Relaxed crystal structures

GeTe (R3m), relaxed in vdW-DF-cx:
{"group": "R3m", "cell": {"a": 4.179, "c": 10.558}, "sites": [["Ge", "3a", 0, 0, 0], ["Te", "3a", 0, 0, 0.4754]]}

GeTe (R3m), relaxed in vdW-DF-cx:
{"group": "R3m", "cell": {"a": 4.029, "c": 24.151}, "sites": [["Ge", "3a", 0, 0, 0], ["Ge", "3a", 0, 0, 0.1654], ["Te", "3a", 0, 0, 0.7315], ["Te", "3a", 0, 0, 0.5624]]}

GeTe (R-3m), relaxed in vdW-DF-cx:
{"group": "R-3m", "cell": {"a": 4.029, "c": 23.389}, "sites": [["Ge", "6c", 0, 0, 0.3712], ["Te", "6c", 0, 0, 0.1017]]}

GeTe (R3m), relaxed in vdW-DF-cx:
{"group": "R3m", "cell": {"a": 3.946, "c": 25.479}, "sites": [["Ge", "3a", 0, 0, 0.396], ["Ge", "3a", 0, 0, 0.816], ["Te", "3a", 0, 0, 0.0019], ["Te", "3a", 0, 0, 0.5441]]}

Ge4Te3S (R3m), relaxed in vdW-DF-cx:
{"group": "R3m", "cell": {"a": 8.235, "c": 10.48}, "sites": [["Ge", "3a", 0, 0, 0], ["Ge", "9b", 0.4821, 0.5179, 0.0021], ["Te", "9b", 0.499, 0.501, 0.4793], ["S", "3a", 0, 0, 0.4577]]}

Ge6AsTe6Br3 (R3m), relaxed in vdW-DF-cx:
{"group": "R3m", "cell": {"a": 11.698, "c": 12.681}, "sites": [["Ge", "18c", 0.3481, 0.0019, 0], ["As", "3a", 0, 0, 0.0063], ["Te", "9b", 0.1127, 0.8873, 0.1164], ["Te", "9b", 0.4443, 0.5557, 0.1309], ["Br", "9b", 0.7807, 0.2193, 0.1154]]}

GeTe (R3m), relaxed in vdW-DF-cx:
{"group": "R3m", "cell": {"a": 3.894, "c": 16.449}, "sites": [["Ge", "3a", 0, 0, 0], ["Te", "3a", 0, 0, 0.7625]]}

Ge6As2Te9 (R3m), relaxed in vdW-DF-cx:
{"group": "R3m", "cell": {"a": 11.708, "c": 12.751}, "sites": [["Ge", "18c", 0.342, 0.9942, 0], ["As", "3a", 0, 0, -0.0019], ["As", "3a", 0, 0, 0.6722], ["Te", "9b", 0.1096, 0.8904, 0.1177], ["Te", "9b", 0.445, 0.555, 0.1385], ["Te", "9b", 0.7793, 0.2207, 0.1218]]}
